Relaxed surfaces of HfCu4Li (F-43m)

Miller indices refer to the conventional cell with roughly a = 6.9 Å. A slab's termination, or an adsorbate's site, needn't be the most stable one. Unless it was free, the lattice is the bulk crystal's, which may come from another functional.

A (111) slab (16 Cu, 4 Hf and 4 Li atoms), relaxed in r2SCAN with the first 8 atoms held:
24
Lattice="4.8655 0 0 -2.4328 4.2137 0 0 0 29.4042" pbc="T T F"
Cu 2.433 1.405 11.96
Hf 0 2.809 12.466
Cu 1.209 0.698 13.959
Cu 3.657 0.698 13.959
Cu 2.433 2.818 13.959
Li 0 2.809 15.445
Cu 0 0 15.932
Hf 2.433 1.405 16.439
Li 2.433 1.405 7.175
Cu 0 2.809 7.973
Hf 0 0 8.684
Cu 2.433 0.011 9.982
Cu 1.226 2.101 9.982
Cu 3.64 2.101 9.982
Li 0 0 11.529
Cu 0 1.411 17.932
Cu -1.211 3.508 17.932
Cu 1.211 3.508 17.932
Li 2.433 1.405 19.412
Cu 0 2.809 19.883
Hf 0 0 20.402
Cu 2.433 0.021 21.824
Cu 1.235 2.096 21.824
Cu 3.631 2.096 21.824

A (111) slab (32 Cu, 8 Hf and 8 Li atoms), relaxed in r2SCAN with the first 22 atoms held:
48
Lattice="4.8655 0 0 0 8.4274 0 0 0 30.8908" pbc="T T F"
Cu 2.433 1.405 11.96
Cu 0 5.618 11.96
Hf 0 2.809 12.466
Hf 2.433 7.023 12.466
Cu 1.209 0.698 13.959
Cu 3.657 0.698 13.959
Cu 2.433 2.818 13.959
Cu 1.224 4.911 13.959
Cu 3.641 4.911 13.959
Cu 0 7.032 13.959
Li 0 2.809 15.445
Li 2.433 7.023 15.445
Cu 0 0 15.932
Cu 2.433 4.214 15.932
Hf 2.433 1.405 16.439
Hf 0 5.618 16.439
Cu 0 1.414 17.932
Cu 1.209 3.507 17.932
Cu 3.657 3.507 17.932
Cu 2.433 5.627 17.932
Cu 1.224 7.721 17.932
Cu 3.641 7.721 17.932
Li 2.433 1.408 7.213
Cu 0 2.717 7.972
Cu 2.433 7.117 7.981
Hf 0 0.001 8.658
Hf 2.433 4.197 8.67
Cu 2.433 0.003 10.002
Cu 1.229 2.103 9.98
Cu 3.637 2.103 9.98
Cu 0 4.22 9.963
Cu 1.207 6.3 9.961
Cu 3.658 6.3 9.961
Li 2.433 4.213 11.511
Li 0 8.425 11.514
Li 2.433 1.406 19.411
Li 0 5.614 19.412
Cu 0 2.808 19.886
Cu 2.433 7.023 19.884
Hf 2.433 4.212 20.415
Hf 0 8.424 20.423
Cu 1.228 2.082 21.847
Cu 3.637 2.082 21.847
Cu 0 4.233 21.829
Cu 1.194 6.319 21.844
Cu 3.672 6.319 21.844
Cu 2.433 0.013 21.872
Li 0 8.423 23.415

A (100) slab (40 Cu, 10 Hf and 10 Li atoms), relaxed in r2SCAN:
60
Lattice="6.8809 0 0 0 6.8809 0 0 0 32.2023" pbc="T T F"
Li 5.161 1.72 7.356
Cu 2.589 0.933 8.429
Cu 0.851 2.507 8.429
Cu 5.948 4.292 8.428
Cu 4.374 6.029 8.428
Hf 3.412 3.468 9.326
Hf 0.028 6.853 9.326
Cu 0.86 4.301 10.048
Cu 2.58 6.02 10.048
Cu 4.305 0.864 10.066
Cu 6.016 2.577 10.066
Li 1.72 1.72 10.965
Li 5.161 5.161 10.965
Cu 6.031 0.851 11.802
Cu 4.291 2.59 11.802
Cu 2.584 4.296 11.81
Cu 0.856 6.025 11.81
Hf 3.448 0.007 12.663
Hf 6.874 3.434 12.663
Cu 0.853 0.853 13.521
Cu 2.587 2.587 13.521
Cu 4.294 4.294 13.521
Cu 6.027 6.027 13.521
Li 5.161 1.72 14.388
Li 1.72 5.161 14.379
Cu 2.586 0.854 15.246
Cu 0.854 2.586 15.246
Cu 6.026 4.295 15.247
Cu 4.295 6.026 15.247
Hf 0.003 0 16.101
Hf 3.437 3.44 16.101
Cu 4.295 0.855 16.956
Cu 6.026 2.585 16.956
Cu 0.854 4.295 16.956
Cu 2.586 6.026 16.956
Li 1.72 1.72 17.823
Li 5.161 5.161 17.814
Cu 6.027 0.853 18.681
Cu 4.294 2.587 18.681
Cu 2.587 4.294 18.681
Cu 0.853 6.028 18.681
Hf 6.874 3.447 19.539
Hf 3.448 6.874 19.539
Cu 0.856 0.856 20.393
Cu 2.584 2.585 20.393
Cu 4.291 4.291 20.4
Cu 6.031 6.03 20.4
Li 5.161 1.72 21.237
Li 1.72 5.161 21.237
Cu 6.016 4.304 22.136
Cu 4.305 6.017 22.136
Cu 2.58 0.861 22.154
Cu 0.86 2.579 22.154
Hf 0.028 0.028 22.877
Hf 3.412 3.412 22.877
Cu 4.374 0.852 23.775
Cu 5.948 2.589 23.775
Cu 0.851 4.374 23.774
Cu 2.589 5.947 23.774
Li 5.161 5.161 24.847

A (311) slab (20 Cu, 5 Hf and 5 Li atoms), relaxed in r2SCAN with the first 11 atoms held:
30
Lattice="4.8655 0 0 -2.4328 8.0686 0 0 0 24.5937" pbc="T T F"
Cu 2.433 5.144 10.87
Hf 2.433 0.734 11.649
Cu 1.209 3.298 11.914
Cu 3.657 3.298 11.914
Cu 2.433 7.33 11.9
Li 0 5.868 12.168
Cu 0 1.477 12.944
Hf 2.433 5.135 13.724
Cu 0 3.663 13.975
Cu -1.209 7.699 13.988
Cu 1.209 7.699 13.988
Hf 0 0.06 7.736
Li 2.433 5.03 7.652
Cu 0 6.601 7.738
Cu 1.176 2.577 7.844
Cu 3.69 2.577 7.844
Cu 2.433 0.749 8.765
Hf 0 4.443 9.571
Cu 2.433 2.958 9.823
Cu -1.227 6.972 9.836
Cu 1.227 6.972 9.836
Li 0 1.509 10.159
Li 2.433 2.199 14.206
Cu 0 5.869 15.026
Hf 0 1.488 15.694
Cu 2.433 0.035 16.023
Cu 1.235 3.991 16.015
Cu 3.63 3.991 16.015
Li 2.433 6.465 16.551
Cu 2.433 2.154 16.933

A (110) slab (20 Cu, 5 Hf and 5 Li atoms), relaxed in r2SCAN:
30
Lattice="4.8655 0 0 0 6.8809 0 0 0 27.1796" pbc="T T F"
Cu 0 2.73 7.641
Li 0 5.325 8.385
Cu 1.239 0.884 8.807
Cu 3.627 0.884 8.807
Hf 2.433 3.391 8.888
Cu 2.433 5.952 9.817
Cu 0 2.586 9.989
Hf 0 6.785 11.115
Li 2.433 1.663 11.203
Cu 1.215 4.281 11.18
Cu 3.651 4.281 11.18
Cu 0 2.568 12.375
Cu 2.433 6.028 12.354
Cu 1.217 0.824 13.59
Cu 3.649 0.824 13.59
Hf 2.433 3.413 13.59
Li 0 5.155 13.59
Cu 0 2.568 14.805
Cu 2.433 6.028 14.826
Li 2.433 1.663 15.977
Cu 1.215 4.281 15.999
Cu 3.651 4.281 15.999
Hf 0 6.785 16.064
Cu 0 2.586 17.19
Cu 2.433 5.952 17.363
Hf 2.433 3.391 18.292
Cu 1.239 0.884 18.372
Cu 3.627 0.884 18.372
Li 0 5.325 18.795
Cu 0 2.73 19.538

A (331) slab (28 Cu, 7 Hf and 7 Li atoms), relaxed in r2SCAN with the first 16 atoms held:
42
Lattice="4.8655 0 0 2.4328 10.6042 0 0 0 25.8592" pbc="T T F"
Cu 2.433 0.004 11.24
Cu 3.657 5.297 11.25
Cu 6.074 5.297 11.25
Li 2.433 2.791 11.841
Cu 2.433 7.263 12.045
Hf 4.866 1.116 12.236
Cu 4.866 3.91 12.819
Cu 3.641 9.204 12.829
Cu 6.09 9.204 12.829
Li 4.866 6.697 13.42
Cu 2.433 0.565 13.623
Hf 2.433 5.023 13.814
Cu 1.224 2.506 14.408
Cu 3.641 2.506 14.408
Cu 2.433 7.817 14.397
Li 0 0 14.998
Hf 4.866 0.097 7.824
Cu 4.866 2.881 8.123
Li 4.866 5.697 8.324
Cu 3.632 8.227 8.263
Cu 6.099 8.227 8.263
Cu 4.866 10.165 8.826
Hf 2.433 3.858 9.2
Cu 2.433 6.607 9.558
Cu 1.23 1.43 9.724
Cu 3.636 1.43 9.724
Li 2.433 9.476 10.353
Cu 4.866 3.385 10.476
Hf 4.866 7.733 10.657
Cu 4.866 4.503 15.195
Hf 4.866 8.922 15.39
Cu 2.433 1.146 15.957
Cu 3.669 6.446 16.028
Cu 6.062 6.446 16.028
Li 2.433 4.089 16.779
Cu 2.433 8.442 16.761
Hf 4.866 2.204 16.854
Cu 4.866 4.821 17.527
Cu 3.644 10.364 17.511
Cu 6.087 10.364 17.511
Cu 2.433 1.87 18.213
Li 4.866 7.81 18.221

A (211) slab (32 Cu, 8 Hf and 8 Li atoms), relaxed in r2SCAN with the first 18 atoms held:
48
Lattice="4.8655 0 0 0 11.9181 0 0 0 25.5478" pbc="T T F"
Cu 1.209 10.425 11.025
Cu 3.657 10.425 11.025
Li 0 0.993 11.723
Cu 2.433 2.48 11.714
Hf 0 3.973 11.723
Cu 0 8.452 11.723
Cu 1.224 6.452 12.43
Cu 3.641 6.452 12.43
Hf 2.433 0 13.127
Cu 2.433 4.479 13.127
Li 2.433 8.939 13.127
Cu 0 10.425 13.118
Cu 1.209 2.48 13.834
Cu 3.657 2.48 13.834
Cu 0 0.506 14.532
Li 0 4.966 14.532
Cu 2.433 6.452 14.523
Hf 0 7.945 14.532
Li 2.433 0.831 7.202
Cu 0 2.396 7.523
Cu 2.433 8.424 7.709
Hf 2.433 3.911 7.757
Cu 1.245 6.387 8.243
Cu 3.621 6.387 8.243
Li 0 8.912 8.638
Cu 0 4.456 8.881
Cu 2.433 10.478 8.863
Hf 0 0.064 9.062
Cu 1.222 2.471 9.649
Cu 3.644 2.471 9.649
Cu 2.433 0.503 10.325
Cu 0 6.455 10.306
Hf 2.433 7.965 10.29
Li 2.433 4.985 10.381
Cu 1.221 10.403 15.257
Cu 3.645 10.403 15.257
Li 2.433 1.026 15.893
Cu 0 2.485 15.899
Hf 2.433 3.988 15.913
Cu 2.433 8.444 15.986
Cu 1.192 6.405 16.594
Cu 3.674 6.405 16.594
Hf 0 0.052 17.143
Cu 0 4.437 17.291
Cu 2.433 10.693 17.303
Li 0 8.796 17.512
Cu 1.26 2.39 17.925
Cu 3.605 2.39 17.925

A (210) slab (28 Cu, 7 Hf and 7 Li atoms), relaxed in r2SCAN with the first 15 atoms held:
42
Lattice="6.8809 0 0 -3.4405 7.6931 0 0 0 25.3931" pbc="T T F"
Cu 0.855 3.459 10.954
Cu 2.586 7.301 10.964
Hf 0 6.154 11.347
Cu 4.295 1.156 11.739
Cu 2.586 5.008 11.729
Li -1.72 3.847 12.116
Cu 2.586 2.685 12.503
Cu -2.586 6.537 12.493
Hf 0 1.539 12.885
Cu 2.586 0.392 13.267
Cu 0.855 4.234 13.277
Li 1.72 6.924 13.654
Cu 4.295 1.921 14.032
Cu -0.855 5.762 14.042
Hf 3.44 4.616 14.424
Li 5.132 2.462 7.41
Cu 4.141 5.016 7.999
Cu 2.582 1.203 8.059
Hf 0.097 0.008 8.533
Cu 0.875 2.64 8.699
Li 1.562 5.319 8.707
Cu -0.873 6.582 8.72
Cu 4.386 0.328 9.288
Cu -0.87 4.222 9.412
Hf 3.432 3.082 9.878
Cu 5.99 1.948 10.182
Cu -2.576 5.759 10.241
Li 1.759 0.784 10.66
Cu -0.858 3.454 14.775
Cu -2.611 7.282 14.813
Li 1.745 2.285 15.125
Cu 5.984 1.12 15.592
Cu 0.832 5 15.551
Hf -0.003 7.685 15.9
Cu 2.544 6.535 16.342
Cu 4.345 2.742 16.415
Cu 2.546 4.182 17.038
Li -1.877 5.426 17.016
Cu 0.891 0.383 17.055
Hf 0.03 3.03 17.254
Cu 2.528 1.893 17.691
Cu 0.672 5.681 17.802

A (111) slab (8 Cu, 2 Hf and 2 Li atoms), relaxed in RPBE with the first 6 atoms held:
12
Lattice="4.9725 0 0 -2.4862 4.3063 0 0 0 21.6003" pbc="T T F"
Li 2.486 1.435 6.078
Cu 0 2.871 6.702
Hf 0 0 7.464
Cu 2.486 0.008 8.79
Cu 1.25 2.149 8.79
Cu 3.722 2.149 8.79
Li 0 0 10.366
Cu 2.486 1.435 10.785
Hf 0 2.871 11.341
Cu 1.224 0.706 12.768
Cu 3.749 0.706 12.768
Cu 2.486 2.893 12.768

A (111) slab with C added as an adsorbate (1 C, 8 Cu, 2 Hf and 2 Li atoms), relaxed in RPBE with the first 6 atoms held:
13
Lattice="4.9725 0 0 -2.4862 4.3063 0 0 0 21.6003" pbc="T T F"
Cu 1.222 0.706 6.328
Cu 3.75 0.706 6.328
Cu 2.486 2.895 6.328
Hf 0 2.871 7.775
Cu 2.486 1.435 8.291
Li 0 0 8.79
Cu 2.486 0.077 10.346
Cu -1.23 2.212 10.258
Cu 1.23 2.212 10.258
Hf 0 0.055 11.789
Cu 0 2.966 12.403
C 0 1.391 13.328
Li 2.486 1.259 13.47

A (111) slab with C added as an adsorbate (1 C, 8 Cu, 2 Hf and 2 Li atoms), relaxed in RPBE with the first 6 atoms held:
13
Lattice="4.9725 0 0 -2.4862 4.3063 0 0 0 21.6003" pbc="T T F"
Cu 1.222 0.706 6.328
Cu 3.75 0.706 6.328
Cu 2.486 2.895 6.328
Hf 0 2.871 7.775
Cu 2.486 1.435 8.291
Li 0 0 8.79
Cu -1.199 2.174 10.222
Cu 0.057 4.236 10.172
Cu 1.327 2.132 10.572
Hf 4.725 0.327 11.967
C 1.916 0.581 11.954
Cu -0.31 3.018 12.545
Li 2.263 1.798 13.572

A (111) slab with C added as an adsorbate (1 C, 8 Cu, 2 Hf and 2 Li atoms), relaxed in RPBE with the first 6 atoms held:
13
Lattice="4.9725 0 0 -2.4862 4.3063 0 0 0 21.6003" pbc="T T F"
Cu 1.222 0.706 6.328
Cu 3.75 0.706 6.328
Cu 2.486 2.895 6.328
Hf 0 2.871 7.775
Cu 2.486 1.435 8.291
Li 0 0 8.79
Cu 0 4.217 10.137
Cu 1.276 2.16 10.398
Cu 3.696 2.16 10.398
Hf 0 0.382 11.938
C 2.486 0.742 11.922
Cu 0 3.109 12.534
Li 2.486 1.892 13.588

A (111) slab (8 Cu, 2 Hf and 2 Li atoms), relaxed in RPBE with the first 6 atoms held:
12
Lattice="4.9725 0 0 -2.4862 4.3063 0 0 0 21.6003" pbc="T T F"
Cu 1.222 0.706 6.328
Cu 3.75 0.706 6.328
Cu 2.486 2.895 6.328
Hf 0 2.871 7.775
Cu 2.486 1.435 8.291
Li 0 0 8.79
Cu 2.486 0.006 10.313
Cu 1.247 2.152 10.312
Cu 3.725 2.152 10.312
Hf 0 0.001 11.639
Cu 0 2.872 12.403
Li 2.486 1.437 13.016

A (100) slab with C added as an adsorbate (1 C, 24 Cu, 6 Hf and 6 Li atoms), relaxed in RPBE with the first 25 atoms held:
37
Lattice="7.0321 0 0 0 7.0321 0 0 0 25.5482" pbc="T T F"
Li 5.274 1.758 6.225
Cu 2.649 0.961 7.179
Cu 0.867 2.555 7.179
Cu 6.069 4.383 7.179
Cu 4.479 6.165 7.179
Hf 3.485 3.543 8.124
Hf 0.031 7.006 8.124
Cu 0.878 4.396 8.845
Cu 2.638 6.152 8.845
Cu 4.399 0.88 8.87
Cu 6.149 2.636 8.87
Li 1.758 1.758 9.797
Li 5.274 5.274 9.79
Cu 6.165 0.871 10.64
Cu 4.383 2.645 10.64
Cu 2.641 4.389 10.646
Cu 0.875 6.159 10.646
Hf 3.532 0 11.524
Hf 7.016 3.516 11.524
Cu 0.875 0.873 12.402
Cu 2.641 2.643 12.402
Cu 4.383 4.387 12.408
Cu 6.165 6.162 12.408
Li 5.274 1.758 13.258
Li 1.758 5.274 13.251
Cu 2.718 0.8 14.073
Cu 0.801 2.714 14.078
Cu 6.125 4.42 14.163
Cu 4.426 6.128 14.166
Hf 0.258 0.255 15.204
Hf 3.259 3.262 15.204
C 1.764 1.753 15.723
Cu 4.549 0.788 15.909
Cu 5.998 2.73 15.907
Cu 0.787 4.552 15.905
Cu 2.728 6.002 15.907
Li 5.271 5.273 16.828

A (100) slab with C added as an adsorbate (1 C, 24 Cu, 6 Hf and 6 Li atoms), relaxed in RPBE with the first 25 atoms held:
37
Lattice="7.0321 0 0 0 7.0321 0 0 0 25.5482" pbc="T T F"
Li 5.274 1.758 6.225
Cu 2.649 0.961 7.179
Cu 0.867 2.555 7.179
Cu 6.069 4.383 7.179
Cu 4.479 6.165 7.179
Hf 3.485 3.543 8.124
Hf 0.031 7.006 8.124
Cu 0.878 4.396 8.845
Cu 2.638 6.152 8.845
Cu 4.399 0.88 8.87
Cu 6.149 2.636 8.87
Li 1.758 1.758 9.797
Li 5.274 5.274 9.79
Cu 6.165 0.871 10.64
Cu 4.383 2.645 10.64
Cu 2.641 4.389 10.646
Cu 0.875 6.159 10.646
Hf 3.532 0 11.524
Hf 7.016 3.516 11.524
Cu 0.875 0.873 12.402
Cu 2.641 2.643 12.402
Cu 4.383 4.387 12.408
Cu 6.165 6.162 12.408
Li 5.274 1.758 13.258
Li 1.758 5.274 13.251
Cu 0.885 2.638 14.14
Cu 2.68 0.888 14.171
Cu 4.461 6.202 14.224
Cu 6.055 4.234 14.314
Hf 0.063 7.005 14.894
Hf 3.378 3.589 14.955
Cu 4.666 1.051 15.817
Cu 0.95 4.57 15.843
Cu 2.698 6.22 15.918
C 5.037 2.974 16.032
Cu 6.814 2.403 16.266
Li 5.287 4.956 16.828

A (100) slab with C added as an adsorbate (1 C, 24 Cu, 6 Hf and 6 Li atoms), relaxed in RPBE with the first 25 atoms held:
37
Lattice="7.0321 0 0 0 7.0321 0 0 0 25.5482" pbc="T T F"
Li 5.274 1.758 6.225
Cu 2.649 0.961 7.179
Cu 0.867 2.555 7.179
Cu 6.069 4.383 7.179
Cu 4.479 6.165 7.179
Hf 3.485 3.543 8.124
Hf 0.031 7.006 8.124
Cu 0.878 4.396 8.845
Cu 2.638 6.152 8.845
Cu 4.399 0.88 8.87
Cu 6.149 2.636 8.87
Li 1.758 1.758 9.797
Li 5.274 5.274 9.79
Cu 6.165 0.871 10.64
Cu 4.383 2.645 10.64
Cu 2.641 4.389 10.646
Cu 0.875 6.159 10.646
Hf 3.532 0 11.524
Hf 7.016 3.516 11.524
Cu 0.875 0.873 12.402
Cu 2.641 2.643 12.402
Cu 4.383 4.387 12.408
Cu 6.165 6.162 12.408
Li 5.274 1.758 13.258
Li 1.758 5.274 13.251
Cu 6.258 4.291 14.045
Cu 2.621 0.895 14.126
Cu 4.344 6.205 14.118
Cu 0.93 2.585 14.206
Hf 3.752 3.774 15.19
Hf 6.777 6.79 15.194
C 5.448 5.099 15.785
Cu 4.3 1.051 15.854
Cu 6.192 2.538 15.913
Cu 0.983 4.353 15.915
Cu 2.465 6.249 15.854
Li 4.623 5.915 17.455

A (100) slab (24 Cu, 6 Hf and 6 Li atoms), relaxed in RPBE with the first 25 atoms held:
36
Lattice="7.0321 0 0 0 7.0321 0 0 0 25.5482" pbc="T T F"
Li 5.274 1.758 6.225
Cu 2.649 0.961 7.179
Cu 0.867 2.555 7.179
Cu 6.069 4.383 7.179
Cu 4.479 6.165 7.179
Hf 3.485 3.543 8.124
Hf 0.031 7.006 8.124
Cu 0.878 4.396 8.845
Cu 2.638 6.152 8.845
Cu 4.399 0.88 8.87
Cu 6.149 2.636 8.87
Li 1.758 1.758 9.797
Li 5.274 5.274 9.79
Cu 6.165 0.871 10.64
Cu 4.383 2.645 10.64
Cu 2.641 4.389 10.646
Cu 0.875 6.159 10.646
Hf 3.532 0 11.524
Hf 7.016 3.516 11.524
Cu 0.875 0.873 12.402
Cu 2.641 2.643 12.402
Cu 4.383 4.387 12.408
Cu 6.165 6.162 12.408
Li 5.274 1.758 13.258
Li 1.758 5.274 13.251
Cu 2.64 0.877 14.202
Cu 0.876 2.639 14.201
Cu 6.15 4.395 14.18
Cu 4.399 6.152 14.181
Hf 0.03 0.026 14.919
Hf 3.487 3.49 14.919
Cu 4.478 0.868 15.873
Cu 6.071 2.648 15.873
Cu 0.869 4.476 15.872
Cu 2.648 6.072 15.872
Li 5.274 5.274 16.853
